Relaxed point defects in Sn2Ge7Si2 (P42/ncm)

Each is one defect in a periodic cell, named by the atoms that it adds and removes. Nearby atoms may have rearranged, and its site needn't be the most stable one. Unless it was free, the lattice is the bulk crystal's, which may come from another functional.

One interstitial Si atom (Ge112Si33Sn32, charge -2), loosely relaxed in r2SCAN:
177
Lattice="11.358 0 0 0 11.358 0 0 0 33.5387" pbc="T T T"
Sn 1.29 2.931 0.682
Ge 4.446 2.739 1.138
Sn 6.008 0.562 1.183
Sn 0.392 0.294 1.316
Sn 8.196 2.394 1.287
Sn 6.069 6.01 1.289
Sn 2.359 8.017 1.27
Sn 8.019 8.137 1.268
Sn 0.43 5.881 1.454
Ge 4.237 7.069 2.829
Ge 9.876 7.115 2.823
Ge 6.955 10.012 2.813
Ge 9.946 1.336 2.899
Ge 7.106 4.199 2.872
Ge 1.449 9.872 2.886
Si 3.725 1.92 3.24
Ge 1.911 3.657 3.165
Si 2.915 5.596 4.226
Si 8.546 5.631 4.199
Si 11.271 8.545 4.199
Si 5.584 8.552 4.188
Si 2.808 11.336 4.249
Si 8.493 11.289 4.207
Si 11.314 2.77 4.299
Si 5.615 2.878 4.305
Ge 1.382 7.052 5.483
Ge 7.061 7.082 5.501
Ge 1.337 1.318 5.646
Ge 7.077 1.398 5.552
Ge 9.919 4.23 5.618
Ge 4.218 9.934 5.614
Ge 9.885 9.909 5.626
Ge 4.283 4.29 5.723
Ge 2.794 2.79 7.003
Ge 8.479 2.804 7.006
Ge -0.001 5.667 6.986
Ge 2.776 8.47 6.969
Ge 8.458 8.464 6.984
Ge 5.663 11.355 6.999
Ge 5.7 5.732 7.054
Ge 11.294 11.305 7.074
Ge 4.228 1.396 8.421
Ge 9.893 1.405 8.445
Ge 1.397 4.235 8.414
Ge 7.085 4.244 8.429
Ge 4.22 7.109 8.429
Ge 9.907 7.066 8.4
Ge 1.377 9.877 8.431
Ge 7.067 9.914 8.408
Ge 5.62 2.851 9.828
Ge 11.305 2.854 9.835
Ge 2.835 5.636 9.825
Ge 8.531 5.629 9.836
Ge 5.616 8.547 9.837
Ge 11.29 8.498 9.838
Ge 2.829 11.299 9.82
Ge 8.497 11.313 9.835
Ge 1.393 1.399 11.176
Ge 7.061 1.406 11.187
Ge 1.388 7.069 11.189
Ge 7.071 7.085 11.171
Ge 4.228 4.244 11.318
Ge 9.918 4.243 11.332
Ge 4.227 9.931 11.33
Ge 9.905 9.919 11.315
Si 0.025 0.032 12.599
Si 5.699 0.043 12.617
Si 2.762 2.768 12.605
Si 8.441 2.77 12.608
Si 0.03 5.709 12.62
Si 5.708 5.715 12.599
Si 2.759 8.448 12.606
Si 8.437 8.45 12.606
Ge 4.232 1.409 13.97
Ge 9.915 1.401 13.957
Ge 1.399 4.238 13.968
Ge 7.076 4.246 13.958
Ge 4.237 7.082 13.955
Ge 9.914 7.085 13.962
Ge 1.394 9.923 13.958
Ge 7.072 9.924 13.961
Sn 5.246 3.244 15.517
Sn 10.919 3.235 15.516
Sn 3.24 5.249 15.512
Sn 8.915 5.246 15.512
Sn 5.239 8.918 15.513
Sn 10.921 8.922 15.514
Sn 3.232 10.924 15.513
Sn 8.913 10.927 15.512
Sn 2.425 0.416 18.056
Sn 8.111 0.419 18.056
Sn 0.419 2.423 18.056
Sn 6.104 2.424 18.053
Sn 2.43 6.101 18.053
Sn 8.104 6.095 18.055
Sn 0.422 8.105 18.052
Sn 6.098 8.101 18.052
Ge 4.268 1.42 19.601
Ge 9.947 1.419 19.613
Ge 1.427 4.263 19.601
Ge 7.107 4.258 19.609
Ge 4.269 7.097 19.611
Ge 9.946 7.1 19.601
Ge 1.427 9.938 19.61
Ge 7.106 9.938 19.601
Si 2.905 2.897 20.95
Si 8.581 2.893 20.963
Si 5.64 5.628 20.963
Si 11.314 5.629 20.956
Si 2.903 8.572 20.963
Si 8.584 8.576 20.954
Si 5.637 11.305 20.957
Si 11.317 11.307 20.964
Ge 1.439 1.427 22.236
Ge 7.111 1.418 22.243
Ge 1.43 7.099 22.243
Ge 7.118 7.104 22.24
Ge 4.272 4.258 22.384
Ge 9.954 4.263 22.387
Ge 4.274 9.94 22.389
Ge 9.949 9.939 22.389
Ge 2.831 0.042 23.732
Ge 8.505 0.032 23.74
Ge 0.053 2.817 23.731
Ge 5.722 2.811 23.733
Ge 2.824 5.707 23.732
Ge 8.508 5.716 23.736
Ge 0.043 8.493 23.737
Ge 5.728 8.492 23.735
Ge 9.962 1.429 25.137
Ge 7.119 4.259 25.135
Ge 4.276 7.098 25.136
Ge 1.437 9.954 25.133
Ge 4.277 1.428 25.152
Ge 1.439 4.262 25.152
Ge 9.957 7.103 25.154
Ge 7.117 9.941 25.152
Ge 8.569 2.871 26.549
Ge 5.672 5.65 26.546
Ge 2.883 8.555 26.535
Ge 2.885 2.872 26.576
Ge 11.354 5.659 26.569
Ge 8.567 8.554 26.572
Ge 5.675 11.344 26.565
Ge 0.002 11.352 26.554
Ge 1.433 1.433 27.926
Ge 7.133 1.433 27.906
Ge 1.442 7.125 27.894
Ge 7.112 7.089 27.896
Ge 4.287 4.273 28.048
Ge 9.954 4.259 28.044
Ge 4.271 9.939 28.026
Ge 9.972 9.968 28.037
Si 2.799 0.033 29.327
Si 8.512 0.077 29.341
Si 5.771 2.797 29.335
Si 8.48 5.725 29.326
Si 2.808 5.759 29.316
Si 0.07 8.496 29.323
Si 5.744 8.472 29.302
Si 0.065 2.808 29.355
Ge 4.316 1.368 30.63
Ge 9.969 7.097 30.628
Ge 7.145 9.915 30.62
Ge 9.956 1.449 30.736
Ge 1.426 4.317 30.669
Ge 7.141 4.257 30.712
Ge 4.26 7.149 30.664
Ge 1.431 9.942 30.711
Sn 3.306 3.214 32.16
Sn 5.271 5.31 32.205
Sn 8.915 8.877 32.226
Sn 5.364 10.922 32.204
Sn 9.022 3.341 32.298
Sn 11.017 5.4 32.306
Sn 3.273 8.949 32.289
Sn 10.915 10.908 32.273

One interstitial Si atom (Ge112Si33Sn32, charge -1, atomic moments summing to 0.5 μB), loosely relaxed in r2SCAN:
177
Lattice="11.358 0 0 0 11.358 0 0 0 33.5387" pbc="T T T"
Sn 1.234 2.912 0.636
Ge 4.52 2.674 1.115
Sn 6.056 0.501 1.186
Sn 0.375 0.286 1.318
Sn 8.205 2.384 1.297
Sn 6.086 6.005 1.284
Sn 2.438 8.048 1.289
Sn 8.068 8.101 1.275
Sn 0.481 5.944 1.363
Ge 9.925 7.052 2.847
Ge 6.992 9.973 2.828
Ge 9.95 1.335 2.912
Ge 7.101 4.187 2.867
Ge 4.269 7.05 2.851
Ge 1.444 9.876 2.884
Ge 1.854 3.71 3.145
Si 3.702 1.953 3.203
Si 2.793 0.003 4.239
Si 2.911 5.603 4.242
Si 8.546 5.602 4.213
Si 5.595 8.55 4.204
Si 11.286 8.532 4.208
Si 8.497 11.286 4.216
Si 11.305 2.777 4.31
Si 5.597 2.879 4.3
Ge 7.065 1.394 5.548
Ge 1.389 7.056 5.5
Ge 7.075 7.08 5.51
Ge 9.918 4.224 5.641
Ge 9.889 9.903 5.628
Ge 4.221 9.953 5.605
Ge 1.332 1.331 5.652
Ge 4.28 4.292 5.728
Ge 2.794 2.795 7.012
Ge 8.469 2.796 7.01
Ge 0.002 5.667 6.996
Ge 2.782 8.484 6.969
Ge 8.467 8.463 6.995
Ge 5.664 11.356 7.005
Ge 5.706 5.729 7.056
Ge 11.298 11.304 7.073
Ge 4.229 1.397 8.424
Ge 9.89 1.399 8.446
Ge 1.395 4.236 8.422
Ge 7.085 4.24 8.434
Ge 4.228 7.115 8.424
Ge 9.912 7.065 8.411
Ge 1.382 9.883 8.436
Ge 7.07 9.915 8.411
Ge 5.621 2.849 9.832
Ge 11.302 2.849 9.837
Ge 2.842 5.64 9.823
Ge 8.531 5.626 9.84
Ge 5.621 8.545 9.839
Ge 11.298 8.498 9.843
Ge 2.832 11.302 9.826
Ge 8.499 11.31 9.842
Ge 1.393 1.398 11.18
Ge 7.062 1.403 11.191
Ge 1.393 7.067 11.192
Ge 7.072 7.082 11.175
Ge 4.231 4.245 11.319
Ge 9.917 4.239 11.334
Ge 4.227 9.927 11.331
Ge 9.909 9.916 11.319
Si 0.026 0.031 12.604
Si 5.699 0.039 12.617
Si 2.762 2.77 12.606
Si 8.441 2.767 12.611
Si 0.032 5.705 12.62
Si 5.708 5.713 12.603
Si 2.761 8.446 12.609
Si 8.439 8.447 12.607
Ge 4.233 1.408 13.967
Ge 9.915 1.399 13.96
Ge 1.399 4.236 13.97
Ge 7.075 4.244 13.962
Ge 4.237 7.08 13.959
Ge 9.915 7.081 13.962
Ge 1.395 9.922 13.96
Ge 7.073 9.921 13.961
Sn 5.244 3.242 15.517
Sn 10.919 3.233 15.517
Sn 3.239 5.246 15.514
Sn 8.916 5.243 15.513
Sn 5.238 8.918 15.514
Sn 10.919 8.92 15.514
Sn 3.232 10.926 15.514
Sn 8.912 10.924 15.513
Sn 2.427 0.419 18.056
Sn 8.11 0.42 18.055
Sn 0.42 2.424 18.054
Sn 6.103 2.425 18.053
Sn 2.43 6.102 18.052
Sn 8.105 6.096 18.053
Sn 0.422 8.107 18.052
Sn 6.1 8.103 18.051
Ge 4.268 1.422 19.604
Ge 9.947 1.421 19.611
Ge 1.426 4.265 19.6
Ge 7.105 4.261 19.608
Ge 4.268 7.102 19.608
Ge 9.945 7.101 19.601
Ge 1.426 9.941 19.608
Ge 7.105 9.94 19.602
Si 2.903 2.901 20.951
Si 8.58 2.895 20.961
Si 5.637 5.632 20.962
Si 11.315 5.632 20.956
Si 2.902 8.575 20.96
Si 8.583 8.577 20.954
Si 5.636 11.307 20.957
Si 11.317 11.31 20.964
Ge 1.437 1.431 22.237
Ge 7.109 1.42 22.241
Ge 1.43 7.104 22.242
Ge 7.115 7.107 22.24
Ge 4.269 4.264 22.385
Ge 9.952 4.265 22.385
Ge 4.272 9.943 22.387
Ge 9.948 9.941 22.388
Ge 2.829 0.045 23.73
Ge 8.502 0.032 23.737
Ge 0.046 2.819 23.733
Ge 5.719 2.814 23.73
Ge 2.822 5.713 23.734
Ge 8.507 5.717 23.733
Ge 0.042 8.496 23.737
Ge 5.724 8.495 23.733
Ge 4.275 1.431 25.149
Ge 9.955 1.428 25.136
Ge 1.435 4.266 25.149
Ge 7.116 4.262 25.132
Ge 4.274 7.104 25.137
Ge 9.953 7.106 25.15
Ge 7.113 9.942 25.15
Ge 1.435 9.957 25.133
Ge 8.564 2.876 26.546
Ge 5.672 5.654 26.543
Ge 2.88 8.561 26.536
Ge 2.881 2.874 26.57
Ge 11.349 5.661 26.565
Ge 8.562 8.554 26.568
Ge 5.672 11.347 26.561
Ge 11.352 11.35 26.551
Ge 1.429 1.433 27.918
Ge 7.125 1.437 27.903
Ge 1.436 7.129 27.889
Ge 7.111 7.092 27.896
Ge 4.283 4.277 28.04
Ge 9.949 4.262 28.041
Ge 4.266 9.95 28.026
Ge 9.965 9.964 28.036
Si 2.795 0.047 29.333
Si 8.502 0.076 29.334
Si 0.06 2.806 29.345
Si 5.759 2.803 29.331
Si 8.479 5.727 29.33
Si 2.806 5.766 29.306
Si 0.07 8.497 29.324
Si 5.739 8.476 29.297
Ge 4.306 1.387 30.648
Ge 1.429 4.315 30.65
Ge 9.965 7.105 30.638
Ge 7.135 9.916 30.621
Ge 9.948 1.448 30.725
Ge 7.125 4.263 30.707
Ge 4.26 7.148 30.661
Ge 1.425 9.951 30.711
Sn 3.293 3.241 32.178
Sn 5.264 5.318 32.207
Sn 8.91 8.884 32.228
Sn 5.353 10.924 32.202
Sn 8.986 3.315 32.294
Sn 10.991 5.347 32.275
Sn 3.27 8.95 32.275
Sn 10.908 10.915 32.267

One interstitial Ge atom (Ge225Si64Sn64, charge +2), loosely relaxed in r2SCAN:
353
Lattice="11.358 11.358 0 -11.358 11.358 0 0 0 33.5387" pbc="T T T"
Sn 2.322 2.322 1.202
Sn 0.403 6.106 1.241
Sn 6.177 6.179 1.221
Sn 2.421 8.119 1.245
Sn -5.252 11.764 1.241
Sn -3.237 13.779 1.245
Sn 0.3 0.3 1.287
Sn -5.271 6.087 1.264
Sn -3.257 8.101 1.259
Sn 8.199 8.2 1.283
Sn 0.418 11.775 1.26
Sn 6.081 11.78 1.264
Sn 2.431 13.789 1.264
Sn 8.094 13.794 1.263
Sn 0.422 17.44 1.264
Sn 2.436 19.452 1.263
Ge 4.224 4.222 2.397
Ge 1.349 4.248 2.822
Ge -1.425 7.097 2.826
Ge 4.271 7.166 2.824
Ge -4.262 9.935 2.826
Ge 1.423 9.943 2.827
Ge 7.095 9.969 2.841
Ge -7.109 12.709 2.822
Ge -1.413 12.779 2.827
Ge 4.257 12.785 2.831
Ge 9.902 12.782 2.844
Ge -4.19 15.631 2.823
Ge 1.427 15.615 2.831
Ge 7.092 15.62 2.831
Ge -1.389 18.454 2.84
Ge 4.261 18.451 2.831
Ge 1.424 21.261 2.845
Si -0.074 2.856 4.216
Si -2.791 5.625 4.181
Si 2.866 5.659 4.206
Si -5.733 8.568 4.18
Si -0.062 8.582 4.169
Si 5.661 8.593 4.215
Si -8.503 11.286 4.216
Si -2.776 11.295 4.169
Si 2.894 11.311 4.182
Si 8.558 11.315 4.217
Si -5.697 14.225 4.207
Si -0.047 14.252 4.181
Si 5.627 14.251 4.19
Si -2.765 17.019 4.215
Si 2.893 16.984 4.19
Si -0.042 19.916 4.217
Ge 1.408 1.409 5.502
Ge -4.26 7.1 5.473
Ge 1.377 7.142 5.515
Ge 7.112 7.112 5.499
Ge -4.216 12.735 5.515
Ge 1.424 12.781 5.475
Ge 7.09 12.787 5.497
Ge 1.429 18.448 5.497
Ge -1.432 4.262 5.622
Ge 4.26 4.261 5.632
Ge -7.097 9.927 5.621
Ge -1.419 9.939 5.619
Ge 9.938 9.938 5.626
Ge 4.26 9.953 5.622
Ge -1.405 15.618 5.621
Ge 4.261 15.619 5.619
Ge 0.018 0.018 6.994
Ge 2.803 2.803 6.983
Ge -5.65 5.708 6.971
Ge 0.014 5.699 6.982
Ge 5.719 5.719 6.982
Ge -2.867 8.491 6.966
Ge 2.823 8.505 6.981
Ge 8.501 8.501 6.994
Ge -5.659 11.372 6.982
Ge 0.03 11.389 6.965
Ge 5.704 11.392 6.987
Ge -2.852 14.181 6.981
Ge 2.814 14.173 6.972
Ge 8.486 14.173 6.986
Ge 0.033 17.063 6.987
Ge 2.814 19.845 6.985
Ge -1.424 1.422 8.4
Ge -4.262 4.267 8.395
Ge 1.421 4.266 8.397
Ge -7.091 7.097 8.395
Ge -1.426 7.106 8.394
Ge 4.256 7.099 8.397
Ge -9.935 9.934 8.4
Ge -4.252 9.932 8.394
Ge 1.414 9.946 8.392
Ge 7.098 9.944 8.4
Ge -7.092 12.779 8.397
Ge -1.411 12.773 8.393
Ge 4.253 12.782 8.396
Ge -4.259 15.614 8.397
Ge 1.425 15.613 8.396
Ge -1.414 18.456 8.4
Ge -0.025 2.866 9.811
Ge -2.813 5.654 9.81
Ge 2.868 5.654 9.814
Ge -5.704 8.545 9.81
Ge 5.655 8.546 9.811
Ge -0.029 8.55 9.805
Ge -8.492 11.333 9.81
Ge -2.809 11.331 9.805
Ge 2.866 11.333 9.809
Ge 8.545 11.333 9.817
Ge -5.705 14.226 9.814
Ge -0.024 14.225 9.809
Ge 5.65 14.228 9.807
Ge -2.813 17.013 9.811
Ge 2.871 17.009 9.808
Ge -0.025 19.903 9.816
Ge 1.422 1.422 11.161
Ge -4.257 7.101 11.161
Ge 1.417 7.104 11.158
Ge 7.099 7.1 11.162
Ge -4.255 12.776 11.158
Ge 1.419 12.777 11.16
Ge 7.096 12.783 11.16
Ge 1.424 18.454 11.16
Ge -1.418 4.262 11.3
Ge 4.26 4.26 11.305
Ge -7.095 9.94 11.3
Ge -1.419 9.94 11.301
Ge 4.257 9.938 11.3
Ge 9.939 9.939 11.305
Ge -1.42 15.616 11.3
Ge 4.261 15.618 11.301
Si 0.053 0.054 12.59
Si 2.788 2.788 12.591
Si -5.626 5.732 12.588
Si 0.053 5.733 12.587
Si 5.732 5.732 12.591
Si -2.89 8.468 12.588
Si 2.788 8.467 12.588
Si 8.467 8.467 12.591
Si -5.626 11.412 12.588
Si 0.053 11.411 12.588
Si 5.731 11.411 12.587
Si -2.891 14.146 12.588
Si 2.788 14.146 12.587
Si 8.468 14.147 12.587
Si 0.052 17.089 12.587
Si 2.789 19.826 12.587
Ge -1.419 1.422 13.94
Ge -4.256 4.262 13.939
Ge 1.422 4.263 13.94
Ge -7.096 7.102 13.938
Ge -1.418 7.101 13.938
Ge 4.258 7.099 13.941
Ge -9.936 9.939 13.94
Ge -4.257 9.94 13.939
Ge 1.42 9.938 13.939
Ge 7.098 9.94 13.94
Ge -7.096 12.78 13.941
Ge -1.419 12.778 13.939
Ge 4.258 12.777 13.938
Ge -4.259 15.617 13.941
Ge 1.419 15.617 13.938
Ge -1.418 18.457 13.94
Sn -0.412 3.255 15.496
Sn -2.422 5.267 15.496
Sn 3.254 5.266 15.498
Sn -6.091 8.936 15.496
Sn -0.413 8.933 15.497
Sn 5.266 8.933 15.496
Sn -8.103 10.946 15.496
Sn -2.425 10.946 15.497
Sn 3.254 10.943 15.496
Sn 8.933 10.945 15.495
Sn -6.092 14.613 15.498
Sn -0.415 14.612 15.496
Sn 5.267 14.611 15.493
Sn -2.425 16.624 15.496
Sn 3.253 16.625 15.493
Sn -0.413 20.291 15.495
Sn 0.414 2.425 18.04
Sn -3.253 6.093 18.042
Sn 2.424 6.091 18.042
Sn -5.265 8.104 18.042
Sn 0.414 8.101 18.041
Sn 6.091 8.102 18.041
Sn -8.933 11.772 18.04
Sn -3.257 11.772 18.041
Sn 2.423 11.769 18.042
Sn 8.103 11.77 18.041
Sn -5.267 13.782 18.041
Sn 0.411 13.781 18.042
Sn 6.092 13.781 18.041
Sn -3.256 17.449 18.04
Sn 2.423 17.45 18.041
Sn 0.412 19.461 18.041
Ge -1.42 1.419 19.595
Ge 1.419 4.258 19.596
Ge -7.1 7.098 19.596
Ge -1.42 7.098 19.597
Ge 4.257 7.098 19.595
Ge -9.939 9.938 19.595
Ge -4.26 9.938 19.597
Ge 1.417 9.936 19.597
Ge 7.096 9.936 19.596
Ge -7.1 12.777 19.596
Ge -1.423 12.776 19.597
Ge 4.257 12.776 19.596
Ge -4.261 15.616 19.595
Ge 1.417 15.615 19.596
Ge 7.098 15.616 19.596
Ge -1.422 18.454 19.595
Si -2.788 2.89 20.947
Si 2.891 2.891 20.946
Si -0.052 5.626 20.947
Si 5.626 5.626 20.946
Si -8.468 8.571 20.946
Si -2.789 8.57 20.947
Si 2.891 8.571 20.947
Si 8.57 8.57 20.946
Si -5.732 11.306 20.947
Si -0.052 11.306 20.947
Si 5.627 11.306 20.948
Si 11.305 11.305 20.947
Si -2.789 14.25 20.946
Si 2.891 14.249 20.947
Si -0.052 16.985 20.947
Si 5.627 16.984 20.947
Ge 1.419 1.42 22.233
Ge -4.26 7.098 22.235
Ge 1.418 7.099 22.233
Ge 7.098 7.098 22.233
Ge -4.259 12.776 22.233
Ge 1.419 12.778 22.235
Ge 7.098 12.778 22.235
Ge 1.42 18.456 22.235
Ge -1.422 4.26 22.375
Ge 4.259 4.259 22.373
Ge -7.099 9.937 22.375
Ge -1.42 9.938 22.373
Ge 4.258 9.939 22.375
Ge 9.937 9.938 22.374
Ge -1.42 15.616 22.374
Ge 4.258 15.617 22.375
Ge 0.026 2.812 23.723
Ge -2.868 5.705 23.726
Ge 2.812 5.706 23.722
Ge -5.653 8.49 23.725
Ge 0.025 8.491 23.724
Ge 5.705 8.491 23.723
Ge -8.546 11.385 23.723
Ge -2.867 11.384 23.724
Ge 2.812 11.385 23.726
Ge 8.491 11.385 23.725
Ge -5.652 14.17 23.722
Ge 0.026 14.17 23.725
Ge 5.705 14.17 23.725
Ge -2.867 17.064 23.723
Ge 2.812 17.063 23.726
Ge 0.026 19.849 23.724
Ge -1.421 1.42 25.138
Ge -4.261 4.26 25.139
Ge 1.42 4.259 25.136
Ge -7.099 7.098 25.14
Ge -1.421 7.099 25.139
Ge 4.258 7.098 25.136
Ge -9.938 9.938 25.138
Ge -4.259 9.937 25.139
Ge 1.418 9.938 25.138
Ge 7.097 9.938 25.138
Ge -7.099 12.778 25.137
Ge -1.42 12.776 25.139
Ge 4.258 12.778 25.14
Ge -4.259 15.616 25.136
Ge 1.419 15.616 25.14
Ge -1.42 18.456 25.138
Ge -2.814 2.867 26.553
Ge 2.865 2.865 26.552
Ge -0.026 5.652 26.553
Ge 5.652 5.652 26.551
Ge -8.492 8.545 26.553
Ge -2.814 8.544 26.556
Ge 2.866 8.545 26.552
Ge 8.545 8.545 26.553
Ge -5.706 11.332 26.553
Ge -0.026 11.332 26.555
Ge 5.652 11.331 26.554
Ge 11.33 11.33 26.552
Ge -2.813 14.224 26.552
Ge 2.866 14.224 26.556
Ge -0.027 17.01 26.554
Ge 5.651 17.01 26.556
Ge 1.418 1.419 27.905
Ge -4.26 7.098 27.91
Ge 1.417 7.102 27.906
Ge 7.098 7.098 27.905
Ge -4.257 12.775 27.906
Ge 1.42 12.778 27.909
Ge 7.096 12.781 27.905
Ge 1.422 18.454 27.905
Ge -1.422 4.262 28.042
Ge 4.259 4.259 28.041
Ge -7.096 9.937 28.042
Ge -1.42 9.938 28.044
Ge 4.255 9.939 28.043
Ge 9.937 9.938 28.043
Ge -1.419 15.613 28.043
Ge 4.258 15.616 28.046
Si 0.048 2.787 29.33
Si -2.893 5.729 29.338
Si 2.789 5.73 29.331
Si -5.629 8.465 29.338
Si 0.05 8.467 29.337
Si 5.729 8.467 29.331
Si -8.571 11.407 29.33
Si -2.891 11.408 29.337
Si 2.788 11.411 29.338
Si 8.464 11.411 29.331
Si -5.628 14.146 29.331
Si 0.052 14.145 29.338
Si 5.729 14.146 29.338
Si -2.89 17.087 29.33
Si 2.788 17.088 29.338
Si 0.052 19.821 29.331
Ge -1.43 1.43 30.684
Ge -4.264 4.262 30.693
Ge 1.412 4.266 30.682
Ge -7.096 7.094 30.693
Ge -1.426 7.104 30.69
Ge 4.253 7.104 30.685
Ge -9.929 9.928 30.684
Ge -4.255 9.932 30.691
Ge 1.414 9.943 30.691
Ge 7.088 9.945 30.685
Ge -7.093 12.77 30.682
Ge -1.416 12.772 30.69
Ge 4.255 12.782 30.693
Ge -4.254 15.611 30.685
Ge 1.423 15.613 30.693
Ge -1.412 18.444 30.685
Sn 3.249 3.25 32.23
Sn -0.422 5.264 32.238
Sn 5.272 5.273 32.237
Sn 3.255 8.941 32.238
Sn 8.931 8.93 32.217
Sn -6.094 10.936 32.238
Sn 10.938 10.939 32.213
Sn -2.417 14.613 32.238
Sn -2.435 3.252 32.252
Sn -8.107 8.923 32.252
Sn -2.426 8.932 32.254
Sn -0.414 10.945 32.255
Sn 5.267 10.954 32.252
Sn 3.252 14.611 32.255
Sn -0.404 16.624 32.252
Sn 5.264 16.623 32.255
